Relaxed structures: Tc3Rh on amorphous ZrO2

The learned potential PET-MAD made the oxide and the electrode by melting and quenching. DFT then relaxed the atoms toward forces of 0.1 eV/Å.

A periodic stack of oxide and electrode (O84Rh22Tc64Zr42), relaxed in r2SCAN:
212
Lattice="10.5 0 0 0 10.5 0 0 0 26.1336" pbc="T T T"
Zr 2.134 2.745 0.02
Zr 2.225 8.372 0.152
O 0.672 9.525 0.21
Zr 9.875 0.588 0.309
Zr 7.582 3.137 0.608
Zr 9.931 5.837 0.619
O 3.37 4.312 0.669
O 3.466 1.45 1.013
O 1.174 6.788 0.984
O 3.863 6.844 0.972
O 5.924 9.966 1.083
O 0.85 4.198 1.208
O 0.935 1.634 1.502
O 6.519 7.484 1.462
O 3.237 9.366 1.591
O 8.634 9.582 1.602
O 6.122 4.69 1.698
O 6.312 2.074 1.81
O 8.781 4.493 1.763
O 8.841 1.719 1.901
Zr 2.453 5.5 2.068
O 9.307 6.957 2.271
Zr 4.81 8.243 2.343
Zr 7.233 0.32 2.559
Zr 2.516 0.579 2.61
Zr 7.474 6.126 2.789
Zr 10.432 2.938 2.85
Zr 5.663 3.398 3.34
O 3.873 4.623 3.312
O 0.982 9.556 3.34
Zr 9.641 8.665 3.391
O 3.097 7.136 3.45
O 4.036 1.961 3.564
O 5.713 6.959 3.729
O 5.909 9.543 3.727
O 1.107 4.528 3.756
O 1.465 1.872 3.956
O 3.459 9.978 4.073
O 8.538 10.233 4.128
O 7.192 4.622 4.196
O 6.548 1.635 4.26
O 8.1 7.547 4.424
O 9.586 2.361 4.684
O 0.442 7.391 4.797
Zr 2.888 3.349 4.859
Zr 2.192 8.52 4.87
Zr 4.447 5.956 5.025
Zr 4.804 0.622 5.07
O 4.884 3.857 5.337
Zr 6.508 8.295 5.373
Zr 8.12 1.303 5.644
O 2.68 5.362 5.689
Zr 0.64 5.553 5.717
O 4.146 7.97 5.718
Zr 0.828 1.331 5.968
O 3.203 1.572 5.987
O 6.174 6.371 6.138
O 1.648 9.994 6.147
O 6.555 10.303 6.124
O 1.303 3.331 6.25
Zr 7.498 4.818 6.497
O 9.63 0.416 6.653
O 7.35 2.836 6.664
O 9.437 5.248 6.664
Tc 3.299 0.095 7.589
Tc 3.762 8.142 7.816
Rh 2.34 5.895 7.869
Tc 5.771 10.369 8.002
Tc 2.237 3.02 8.105
Rh 5.406 5.966 8.121
Tc 10.08 9.822 8.296
Rh 6.255 3.289 8.488
Tc 10.335 5.562 8.805
Tc 6.039 8.231 8.924
Rh 7.894 6.476 9.109
Tc 1.613 8.384 9.077
Tc 4.242 1.756 9.381
Rh 1.681 0.788 9.534
Tc 0.444 3.275 9.492
Rh 3.967 4.319 9.47
Tc 8.405 9.071 9.642
Tc 9.356 1.333 9.796
Tc 8.33 3.76 9.784
Tc 6.798 0.965 9.857
Rh 3.804 9.649 10.041
Tc 1.997 5.818 10.436
Tc 10.123 7.26 10.47
Tc 6.172 5.402 10.616
Tc 4.294 7.122 10.602
Rh 0.075 9.785 10.9
Tc 2.656 2.776 11.191
Tc 5.911 3.032 11.255
Rh 6.31 9.115 11.254
Tc 0.082 4.59 11.562
Tc 1.966 8.229 11.57
Tc 4.939 0.762 11.788
Tc 0.333 1.925 11.784
Rh 8.293 5.808 11.833
Tc 8.247 0.334 11.957
Tc 4.036 4.816 12.003
Tc 2.395 0.339 12.128
Tc 8.396 3.016 12.073
Tc 8.697 8.442 12.5
Tc 5.762 6.853 12.755
Tc 4.098 8.933 12.82
Tc 0.258 6.822 13.041
Tc 4.088 2.686 13.423
Tc 1.666 4.281 13.432
Rh 2.898 6.632 13.353
Tc 0.315 9.732 13.418
Tc 6.621 4.405 13.522
Rh 6.709 1.661 13.605
Tc 9.424 4.502 13.891
Tc 6.432 9.177 13.866
Rh 9.706 1.802 14.096
Tc 1.808 1.609 14.197
Tc 8.001 6.647 14.285
Tc 4.453 0.43 14.51
Tc 4.49 5.015 14.716
Tc 2.249 8.927 14.676
Tc 8.574 10.15 14.687
Rh 4.642 7.575 15.152
Tc 9.996 7.995 15.269
Tc 1.435 6.148 15.526
Rh 0.516 3.58 15.694
Tc 8.195 3.213 15.835
Rh 0.378 0.128 15.894
Tc 6.733 0.495 16.044
Tc 5.606 2.849 15.97
Tc 3.115 3.015 15.951
Tc 7.247 8.124 16.172
Tc 6.646 5.414 16.287
Tc 2.9 0.297 16.385
Tc 9.432 5.564 16.379
Tc 4.979 9.47 16.864
Tc 3.811 5.671 16.954
Rh 2.797 7.942 17.15
Tc 9.038 9.545 17.339
Rh 1.466 1.999 17.573
Tc 0.365 7.468 17.552
Rh 1.654 4.711 17.7
Tc 9.44 1.544 17.8
Tc 5.616 7.196 17.918
Rh 4.254 1.706 17.962
Tc 6.9 1.979 18.025
Tc 8.143 4.175 18.069
Tc 8.214 6.955 18.195
Rh 1.077 9.871 18.232
Rh 5.458 4.204 18.283
Tc 6.933 9.966 18.459
O 10.024 7.227 19.492
Zr 3.602 9.325 19.63
O 1.287 5.088 19.706
O 6.731 6.877 19.738
O 6.863 1.025 19.835
O 10.365 1.935 19.77
O 3.938 0.933 20.039
Zr 1.977 1.876 20.109
O 8.678 4.026 20.16
O 4.977 4.921 20.249
O 5.608 9.356 20.238
O 1.7 10.211 20.272
Zr 3.118 5.604 20.39
O 2.732 7.686 20.52
Zr 8.547 1.962 20.619
Zr 10.085 5.474 20.688
Zr 0.518 8.615 20.791
O 2.956 3.448 20.901
Zr 6.85 4.965 20.858
O 9.106 9.172 21.189
Zr 7.117 8.271 21.289
Zr 5.479 0.804 21.432
O 6.868 2.841 21.597
O 8.32 6.303 21.691
O 0.518 6.929 21.999
O 7.094 10.352 22.24
O 0.298 4.37 22.291
O 5.485 7.681 22.252
O 1.74 1.848 22.419
O 9.353 1.476 22.544
O 2.97 5.427 22.465
O 3.837 10.034 22.52
O 4.831 2.217 22.74
O 6.358 5.224 22.831
O 0.561 9.601 22.908
Zr 3.161 3.363 22.961
Zr 8.98 9.969 23.125
O 8.443 3.935 23.457
Zr 1.323 5.943 23.526
O 7.993 8.129 23.519
Zr 2.114 0.254 23.567
Zr 6.381 3.352 23.629
Zr 10.182 2.97 23.712
Zr 4.49 8.356 23.744
Zr 8.006 6.046 23.903
O 1.642 3.909 24.429
O 4.582 4.253 24.434
O 2.6 7.338 24.446
O 3.295 1.824 24.664
O 10.107 5.64 24.673
O 5.779 9.669 24.683
O 0.731 1.345 24.921
O 5.739 7.11 25.013
O 3.258 9.761 25.074
O 8.566 10.181 25.152
O 6.308 2.034 25.297
O 7.015 4.66 25.393
O 9.187 2.557 25.625
Zr 4.838 0.687 25.75
O 8.409 6.965 25.84
Zr 7.206 8.62 25.877
Zr 5.086 5.403 26.015

A periodic stack of oxide and electrode (O84Rh22Tc64Zr42), relaxed in r2SCAN:
212
Lattice="10.5 0 0 0 10.5 0 0 0 26.1483" pbc="T T T"
Zr 6.46 8.337 0.2
Zr 3.971 10.496 0.333
Zr 7.852 1.687 0.397
Zr 3.582 3.388 0.541
O 0.125 5.123 0.845
O 6.93 10.363 0.907
O 7.25 3.622 1.006
O 1.767 2.541 1.144
Zr 9.765 6.799 1.148
O 9.665 2.567 1.329
O 5.875 6.591 1.272
O 4.712 8.855 1.297
O 2.158 10.271 1.27
O 4.578 1.558 1.648
O 8.054 8.194 1.597
O 2.237 7.46 1.659
O 3.982 4.813 1.941
O 10.306 10.4 1.912
Zr 4.091 7.117 2.361
O 8.551 5.633 2.508
O 7.734 1.519 2.589
Zr 8.306 9.894 2.557
Zr 0.845 1.8 2.711
Zr 1.442 8.944 2.743
Zr 8.242 3.592 2.844
O 10.216 7.708 3.074
Zr 5.694 1.274 3.429
O 3.324 8.718 3.628
O 10.105 3.05 3.748
O 6.127 3.33 3.734
O 6.569 9.944 3.716
O 2.537 2.863 3.817
Zr 3.941 4.464 3.936
O 1.39 0.204 4.02
O 2.656 5.97 4.078
O 5.19 6.271 4.122
Zr 8.874 6.57 4.284
O 9.142 9.977 4.531
O 4.151 0.875 4.78
O 8.294 4.488 4.782
O 7.554 7.777 5.194
O 6.835 1.413 5.362
O 10.396 5.937 5.401
Zr 3.506 9.494 5.477
O 4.482 3.519 5.737
Zr 10.235 3.796 5.674
O 1.279 8.568 5.703
Zr 7.368 9.997 5.731
Zr 2.775 2.221 5.797
Zr 0.208 10.448 5.799
O 0.657 1.947 5.881
Zr 6.7 3.37 5.931
Zr 1.891 6.416 5.919
Zr 5.672 7.088 5.944
O 1.807 4.246 5.998
O 3.661 7.497 6.093
O 5.473 9.262 6.148
O 6.631 5.405 6.558
O 2.376 0.267 6.679
O 8.935 0.341 6.936
O 8.726 3.074 6.861
Rh 4.862 4.584 7.749
Tc 1.386 8.781 7.851
Rh 1.958 4.552 8.083
Rh 5.555 10.071 8.41
Tc 8.591 1.706 8.452
Tc 7.327 5.48 8.498
Tc 9.359 4.14 8.633
Tc 9.047 9.654 8.584
Tc 2.584 0.67 8.715
Rh 6.075 2.345 8.783
Rh 4.751 7.121 8.872
Tc 7.287 8.049 8.894
Rh 9.611 6.895 8.958
Tc 3.639 2.909 9.143
Tc 1.664 6.837 9.074
Tc 0.946 2.322 9.432
Tc 3.302 8.899 9.793
Tc 0.5 9.133 10.14
Tc 5.663 4.81 10.207
Tc 0.597 4.723 10.331
Rh 3.151 5.367 10.399
Rh 7.263 0.808 10.529
Tc 9.864 0.768 10.481
Tc 4.471 0.78 10.569
Tc 8.002 3.677 10.655
Tc 5.908 9.021 10.71
Tc 7.695 6.493 10.883
Rh 1.963 0.394 11.341
Tc 10.354 7.056 11.378
Rh 8.483 9.029 11.441
Tc 2.676 2.997 11.452
Tc 4.928 6.865 11.499
Tc 5.66 2.757 11.572
Tc 2.411 7.669 11.739
Tc 0.298 2.748 12.095
Tc 9.277 4.675 12.536
Tc 4.086 9.468 12.465
Tc 1.48 5.394 12.637
Tc 8.905 1.014 12.744
Tc 3.952 4.835 12.932
Tc 6.614 5.284 12.862
Tc 0.16 9.4 12.889
Rh 6.295 0.445 13.114
Rh 3.615 1.303 13.233
Tc 6.486 8.047 13.201
Tc 8.802 7.043 13.405
Tc 7.547 2.958 13.518
Tc 1.094 0.981 13.74
Tc 5.176 3.042 14.035
Rh 3.929 7.352 13.956
Rh 1.225 7.575 14.155
Tc 8.392 9.444 14.252
Tc 2.06 3.35 14.352
Rh 9.894 2.798 14.658
Tc 0.054 5.302 14.83
Tc 2.87 9.629 14.763
Tc 5.4 9.24 15.034
Tc 8.029 5.1 15.138
Tc 5.363 5.492 15.145
Tc 7.943 1.085 15.334
Tc 2.688 5.642 15.321
Rh 0.384 9.854 15.543
Rh 5.033 1.099 15.646
Tc 7.062 7.405 15.85
Tc 9.658 7.609 15.808
Tc 2.447 1.257 16.009
Tc 6.677 3.145 16.215
Tc 4.111 3.482 16.445
Tc 1.252 3.5 16.728
Rh 2.046 8.055 16.801
Tc 10.073 1.493 16.888
Tc 4.699 7.456 16.855
Tc 0.78 5.902 17.117
Rh 9.221 4.126 17.163
Tc 6.71 10.413 17.213
Tc 3.956 9.946 17.429
Rh 6.413 5.407 17.505
Tc 9.186 9.583 17.472
Tc 3.428 5.497 17.625
Tc 8.723 6.563 17.781
Tc 8.026 1.803 18.036
Rh 1.301 10.438 17.978
Tc 5.098 1.861 18.157
Rh 6.649 8.186 18.335
Tc 2.523 2.131 18.38
Tc 0.188 8.053 18.556
O 2.703 5.562 19.462
O 3.813 9.365 19.497
O 1.425 3.342 19.805
O 4.686 3.298 19.754
O 9.498 6.748 19.767
O 8.244 2.136 20.037
Zr 0.581 5.376 20.002
Zr 3.504 7.416 20.055
Zr 7.798 10.422 20.185
O 5.882 0.968 20.383
O 1.423 7.856 20.391
O 6.985 8.609 20.355
Zr 10.293 2.235 20.472
O 9.925 0.148 20.729
Zr 6.517 3.21 20.711
Zr 4.056 0.298 20.936
O 9.716 4.195 20.992
Zr 3.268 3.987 21.115
Zr 7.933 6.942 21.127
O 2.817 1.847 21.321
O 7.079 5.094 21.259
O 4.328 6.084 21.325
O 1.681 5.292 21.73
Zr 0.453 9.192 21.706
O 9.211 8.327 22.029
O 4.356 8.898 22.08
O 5.07 3.756 22.27
O 7.611 0.004 22.351
O 2.171 10.137 22.372
O 10.099 2.17 22.497
O 7.401 2.597 22.531
O 6.513 7.52 22.557
O 4.72 0.889 22.929
O 8.868 6.171 22.919
Zr 8.849 4.146 23.045
Zr 5.514 5.898 23.091
O 2.712 3.52 23.163
Zr 6.137 9.474 23.228
O 1.192 7.609 23.381
Zr 2.544 1.488 23.52
Zr 3.025 8.534 23.633
Zr 8.872 1.01 23.662
Zr 1.882 5.376 23.748
O 10.237 9.854 23.722
O 3.588 6.567 23.84
Zr 5.648 2.628 23.918
O 6.957 4.58 24.016
Zr 9.321 7.807 24.124
O 0.044 4.703 24.174
O 7.644 8.873 24.583
O 6.871 1.278 24.745
O 1.013 1.618 24.857
O 8.947 2.873 24.851
O 5.863 6.79 24.938
O 4.959 9.36 24.905
O 2.48 9.952 24.963
O 3.873 1.766 25.184
O 5.092 3.993 25.439
O 2.263 4.367 25.548
O 9.211 0.477 25.688
O 8.423 6.477 25.732
Zr 0.288 3.458 25.904
O 10.459 8.248 25.918
Zr 0.556 10.242 25.87
Zr 6.7 5.282 26.042

A periodic stack of oxide and electrode (O84Rh22Tc64Zr42), relaxed in r2SCAN:
212
Lattice="10.5 0 0 0 10.5 0 0 0 26.4695" pbc="T T T"
O 3.826 3.335 0.032
Zr 1.966 5.813 0.078
Zr 7.955 9.504 0.094
O 4.318 10.46 0.124
Zr 7.714 2.652 0.243
Zr 6.097 6.461 0.193
O 0.456 1.137 0.522
Zr 1.934 2.579 0.717
O 4.08 6.807 0.658
O 5.813 1.907 0.876
O 8.23 0.846 1.031
O 6.312 4.567 1.056
O 1.839 7.711 1.142
O 7.884 6.93 1.264
O 6.389 9.297 1.427
O 2.444 4.529 1.748
O 3.321 1.564 1.946
Zr 4.759 3.562 1.937
Zr 8.765 5.168 1.943
O 9.143 9.204 1.89
O 0.112 5.928 1.951
Zr 5.181 0.326 2.202
O 8.467 3.084 2.184
Zr 9.776 0.904 2.3
O 3.728 9.255 2.364
O 0.831 2.431 2.634
Zr 0.327 8.026 2.624
O 5.766 7.038 2.775
Zr 3.726 7.338 2.78
Zr 7.376 8.3 2.995
O 0.82 10.077 2.974
O 5.56 2.206 3.311
Zr 1.33 4.415 3.598
O 4.675 4.706 3.645
O 7.594 5.281 3.623
Zr 2.189 1.054 3.678
O 1.821 7.032 3.712
O 6.476 10.135 3.732
O 9.898 4.315 4.033
O 9.319 7.707 4.012
O 2.787 2.995 4.126
O 9.035 1.317 4.171
Zr 8.216 3.305 4.456
O 3.89 0.656 4.686
Zr 6.016 5.908 4.778
O 4.189 7.09 4.786
O 6.891 7.95 4.992
Zr 4.68 2.784 5.093
O 6.4 3.924 5.431
O 1.862 4.999 5.441
O 1.182 1.027 5.505
Zr 6.391 10.043 5.74
Zr 2.41 7.002 5.815
O 2.024 9.045 5.926
Zr 8.818 7.67 6.056
O 8.447 9.761 6.122
Zr 9.794 0.859 6.177
O 6.109 1.491 6.23
O 9.002 2.734 6.283
O 7.654 6.094 6.443
O 0.263 7.16 6.494
Zr 2.9 0.275 6.653
O 3.308 2.404 6.701
O 4.672 9.512 6.665
Tc 2.358 4.27 7.28
Tc 1.261 8.627 7.822
Tc 6.51 2.449 8.129
Tc 3.916 5.775 8.094
Rh 8.654 5.235 8.201
Tc 0.738 6.021 8.185
Rh 6.508 6.779 8.154
Tc 4.308 8.232 8.2
Tc 9.186 2.602 8.318
Rh 5.507 0.111 8.627
Rh 3.535 2.416 8.863
Tc 0.847 3.162 9.091
Tc 0.172 0.104 9.3
Rh 2.937 10.166 9.346
Tc 7.977 0.766 9.511
Tc 5.367 4.177 9.454
Tc 2.32 7.53 9.751
Tc 7.312 8.843 9.867
Rh 10.242 7.748 9.973
Tc 2.605 4.99 10.138
Tc 7.831 3.61 10.293
Tc 10.146 5.075 10.302
Tc 7.533 6.096 10.317
Tc 4.812 6.594 10.347
Tc 5.735 1.816 10.526
Tc 1.736 1.467 10.616
Tc 4.957 9.135 10.565
Tc 9.248 9.785 11.194
Tc 9.648 1.984 11.26
Tc 1.391 9.35 11.392
Tc 3.877 3.102 11.502
Rh 1.197 3.685 11.894
Tc 5.976 4.853 11.898
Tc 3.722 0.347 11.988
Tc 1.013 6.653 12.009
Rh 6.76 0.01 12.05
Rh 8.905 7.252 12.186
Rh 6.324 7.601 12.175
Rh 3.455 7.851 12.228
Tc 9.164 4.643 12.611
Tc 3.233 5.29 12.712
Tc 7.451 2.651 12.841
Tc 1.108 1.118 13.018
Tc 9.096 0.487 13.435
Tc 5.048 1.746 13.595
Tc 10.493 8.936 13.658
Tc 5.09 9.421 13.848
Tc 7.831 8.617 14.007
Rh 2.478 9.705 13.979
Tc 9.931 2.805 14.102
Tc 5.032 4.136 14.069
Tc 0.926 4.914 14.112
Rh 7.363 5.377 14.171
Tc 2.606 2.623 14.256
Tc 4.939 6.926 14.446
Rh 2.181 7.163 14.396
Tc 6.988 0.581 14.697
Tc 9.853 6.769 14.689
Tc 7.12 3.155 15.431
Tc 0.925 0.689 15.616
Tc 3.797 0.436 15.704
Tc 3.231 5.213 15.671
Tc 7.439 7.019 16.004
Tc 9.374 4.554 16.13
Tc 0.968 8.581 16.133
Tc 5.985 9.013 16.161
Tc 8.7 9.609 16.242
Rh 9.054 1.653 16.325
Tc 4.397 2.817 16.344
Tc 1.203 3.349 16.29
Rh 5.678 5.091 16.605
Tc 3.726 7.685 16.557
Tc 1.062 5.899 16.802
Tc 6.317 1.076 16.994
Tc 9.65 7.465 17.379
Tc 2.456 10.072 17.515
Tc 7.808 3.349 17.799
Rh 1.225 1.764 18.136
Rh 2.891 4.384 18.064
Tc 8.048 5.792 18.055
Rh 5.837 7.296 18.063
Rh 10.393 10.05 18.071
Rh 4.793 9.745 18.23
Tc 3.764 1.722 18.294
Tc 7.63 9.229 18.327
Rh 10.373 4.054 18.472
O 7.973 0.112 19.74
Zr 6.282 1.269 19.777
O 7.293 3.104 19.754
O 5.453 6.471 19.961
O 2.819 4.961 20.137
O 4.57 2.482 20.205
Zr 4.743 4.692 20.391
O 1.084 7.199 20.436
O 0.227 10.24 20.467
Zr 5.353 8.467 20.582
O 10.478 3.24 20.66
O 7.532 8.288 20.729
Zr 0.883 5.284 20.776
O 9.204 5.507 21.082
O 5.38 10.484 21.176
Zr 8.478 3.557 21.329
Zr 8.901 9.864 21.397
O 3.554 8.102 21.519
Zr 1.557 8.82 21.47
O 2.534 0.259 21.615
Zr 0.797 1.525 21.705
O 6.783 4.996 21.759
O 9.026 1.495 21.966
O 2.458 2.761 22.012
Zr 7.961 6.772 22.042
Zr 4.12 1.432 22.096
O 9.695 8.113 22.175
O 6.42 2.352 22.279
O 4.281 5.124 22.402
O 5.867 7.675 22.7
O 0.811 4.865 22.981
O 7.575 10.016 22.99
O 0.332 10.179 23.053
O 1.756 7.701 23.215
Zr 3.716 6.926 23.27
O 8.362 3.799 23.424
Zr 5.957 4.19 23.494
O 0.599 2.272 23.62
Zr 7.727 1.478 23.695
O 4.655 0.377 23.803
O 4.25 2.93 23.776
Zr 2.252 3.617 23.906
O 8.883 6.523 23.903
Zr 5.92 9.251 24.07
Zr 10.469 8.069 24.164
Zr 9.794 4.816 24.591
O 2.895 5.587 24.745
O 4.159 8.238 24.758
O 5.895 5.615 24.862
Zr 0.472 0.683 24.968
O 6.493 2.765 24.977
O 9.044 1.825 25.193
O 6.806 0.251 25.292
O 2.398 1.688 25.296
O 9.534 9.472 25.303
O 1.597 9.411 25.376
Zr 4.682 1.676 25.51
O 0.36 6.522 25.483
O 6.811 8.113 25.517
O 1.051 4.009 25.8
O 8.779 4.46 26.366
Zr 3.151 8.902 26.426

A periodic stack of oxide and electrode (O84Rh22Tc64Zr42), relaxed in r2SCAN:
212
Lattice="10.5 0 0 0 10.5 0 0 0 26.2176" pbc="T T T"
O 4.408 2.374 0.199
Zr 6.805 5.536 0.297
Zr 3.529 7.299 0.428
Zr 8.652 9.132 0.429
Zr 9.736 3.972 0.493
O 2.492 0.418 0.784
O 8.412 2.306 0.792
O 1.028 2.67 0.884
O 4.719 8.931 0.869
O 4.989 6.084 1.144
O 1.838 8.223 1.139
Zr 6.327 2.219 1.184
O 0.607 5.134 1.252
O 7.151 7.771 1.277
O 10.363 10.479 1.301
O 9.75 7.786 1.472
O 8.338 5.199 1.75
O 7.784 10.282 1.814
O 5.248 0.675 1.892
O 3.134 3.997 1.917
O 6.158 4.119 1.939
Zr 0.966 6.697 2.359
Zr 1.7 9.92 2.358
Zr 5.967 9.351 2.593
Zr 9.228 1.183 2.681
O 3.08 6.723 2.679
Zr 8.302 7.076 2.836
Zr 1.471 3.149 2.942
O 9.713 3.185 2.87
Zr 4.435 5.092 2.95
O 7.274 1.982 3.243
O 0.822 1.034 3.49
Zr 7.683 3.999 3.482
O 3.477 9.762 3.492
O 1.414 4.923 3.831
O 10.035 6.74 3.773
O 5.324 7.667 3.814
O 1.327 8.434 3.824
O 3.103 2.362 3.929
O 7.666 8.629 3.912
O 5.688 4.133 4.276
O 7.749 5.79 4.351
O 5.851 10.407 4.423
Zr 3.344 7.842 4.492
O 9.099 0.877 4.7
Zr 3.943 0.878 4.853
O 3.736 5.53 5.035
Zr 7.178 1.295 5.417
Zr 10.489 7.691 5.508
O 7.891 3.421 5.62
Zr 6.513 8.3 5.628
Zr 0.405 1.023 5.783
O 0.839 3.014 5.79
O 5.284 2.075 5.895
Zr 1.764 4.899 5.878
O 1.949 7.116 5.937
O 2.43 0.502 6.111
O 10.307 5.635 6.138
O 4.433 8.68 6.057
Zr 5.026 4.234 6.189
O 0.132 9.553 6.176
O 8.479 7.515 6.273
Zr 8.345 5.327 6.417
O 6.2 6.12 6.449
O 7.299 10.049 6.431
O 3.173 3.753 7.014
Rh 8.353 2.709 7.812
Tc 1.159 2.975 7.893
Tc 1.953 7.242 7.973
Tc 3.944 8.804 8.012
Tc 0.312 9.153 8.185
Tc 2.497 0.367 8.281
Tc 8.787 7.912 8.287
Tc 8.134 10.412 8.251
Tc 6.112 6.585 8.427
Rh 5.786 3.852 8.808
Tc 5.856 1.171 8.865
Tc 3.463 2.522 8.851
Tc 10.088 1.23 9.012
Tc 2.025 5.113 9.04
Rh 8.304 5.226 9.141
Tc 6.251 8.951 9.129
Tc 10.271 3.788 9.693
Tc 10.438 6.594 9.884
Tc 4.204 7.248 9.923
Rh 2.002 8.621 10.128
Tc 7.597 2.903 10.331
Tc 4.12 10.312 10.336
Tc 7.859 7.457 10.539
Rh 9.649 9.555 10.503
Tc 7.327 0.433 10.702
Rh 1.472 0.481 10.741
Tc 3.998 4.677 10.665
Tc 6.338 5.533 10.762
Tc 2.135 2.822 10.957
Tc 5.037 2.116 11.126
Tc 2.192 6.421 11.275
Tc 9.77 1.775 11.437
Rh 5.735 8.288 11.578
Tc 8.509 4.433 12.139
Rh 0.567 4.564 12.112
Tc 9.891 7.246 12.187
Tc 5.902 3.967 12.642
Tc 0.852 9.27 12.592
Tc 3.288 0.892 12.726
Tc 4.36 6.321 12.71
Rh 8.085 9.212 12.662
Tc 3.326 8.727 12.784
Tc 5.589 10.486 12.813
Tc 7.496 1.808 12.937
Tc 3.442 3.589 13.115
Tc 7.413 6.557 13.071
Tc 1.067 1.857 13.278
Rh 1.657 6.614 13.637
Tc 9.691 0.264 13.904
Tc 9.605 3.053 14.123
Rh 5.677 8.149 14.238
Rh 9.657 5.786 14.347
Tc 5.209 2.192 14.482
Rh 1.458 4.178 14.471
Tc 7.358 4.01 14.69
Tc 5.026 5.375 14.906
Tc 0.254 8.358 14.86
Rh 7.166 10.433 14.871
Tc 1.873 10.412 15.017
Tc 8.323 8.063 15.068
Tc 4.321 10.24 15.081
Tc 3.256 7.823 15.278
Tc 1.07 2.115 16.057
Tc 8.069 2.061 16.182
Tc 3.401 4.002 16.169
Tc 1.246 5.997 16.218
Rh 9.715 0.01 16.418
Tc 7.362 5.752 16.364
Tc 9.675 4.153 16.512
Tc 5.423 7.567 16.711
Rh 3.542 1.53 16.754
Tc 5.71 3.03 16.753
Tc 9.647 6.821 16.97
Tc 1.329 8.603 16.99
Rh 5.858 0.423 17.065
Tc 7.476 8.757 17.207
Tc 3.766 9.269 17.515
Tc 1.48 4.123 17.707
Tc 5.261 5.316 17.733
Rh 3.045 6.69 17.745
Tc 9.955 2.126 17.933
Rh 1.41 0.279 18.054
Tc 7.683 3.775 18.134
Rh 7.991 0.429 18.451
Rh 9.76 8.853 18.529
Rh 7.907 6.643 18.762
O 4.484 9.157 19.572
O 1.49 4.421 19.683
O 4.619 5.391 19.716
O 2.383 7.092 19.733
O 3.391 2.245 19.836
O 10.242 2.403 19.898
O 1.697 10.047 20.117
Zr 9.912 4.439 20.194
O 7.824 3.579 20.251
Zr 3.61 0.388 20.414
O 6.261 7.284 20.354
O 8.2 0.41 20.532
Zr 6.595 9.332 20.487
Zr 10.368 0.484 20.581
Zr 3.368 3.99 20.596
Zr 0.655 7.837 20.554
Zr 6.527 5.233 20.66
Zr 4.087 7.323 20.758
O 5.656 0.631 21.026
O 10.179 6.253 21.268
Zr 7.071 1.987 21.498
O 5.45 3.558 21.532
O 10.254 9.232 21.806
O 4.74 8.713 22.117
O 9.748 3.917 22.186
O 3.043 0.441 22.269
O 0.332 1.329 22.345
O 2.352 4.079 22.285
O 4.498 5.895 22.3
O 2.277 7.591 22.275
O 7.299 8.734 22.353
O 7.404 5.54 22.499
O 7.984 0.764 23.021
Zr 0.814 3.024 23.174
O 7.125 2.977 23.297
Zr 2.898 9.317 23.347
Zr 9.385 5.733 23.398
Zr 8.958 9.381 23.359
Zr 5.821 4.52 23.618
Zr 2.72 5.842 23.683
O 9.633 7.592 23.936
Zr 5.866 8.242 23.86
O 0.792 5.131 23.981
O 3.964 4.265 24.35
O 4.653 9.878 24.431
O 3.688 7.583 24.548
Zr 7.978 1.829 24.736
O 2.025 2.287 24.741
O 6.11 6.342 24.733
O 1.571 9.938 24.665
O 9.953 2.643 24.909
O 7.445 8.849 24.953
O 9.372 0.037 25.141
O 8.764 5.182 25.347
O 6.531 3.782 25.588
Zr 0.767 0.909 25.732
O 6.457 0.977 25.728
O 2.614 5.667 25.827
Zr 2.894 3.599 26.084
Zr 4.405 0.298 26.206
